Relaxed crystal structures

Zr2FeCoIr4B2 (P4/mbm), relaxed in r2SCAN:
{"group": "P4/mbm", "cell": {"a": 9.028, "c": 3.216}, "sites": [["Zr", "4g", 0.1758, 0.6758, 0], ["Fe", "2a", 0, 0, 0], ["Co", "2c", 0, 0.5, 0.5], ["Ir", "8j", 0.0643, 0.2212, 0.5], ["B", "4g", 0.3869, 0.8869, 0]]}
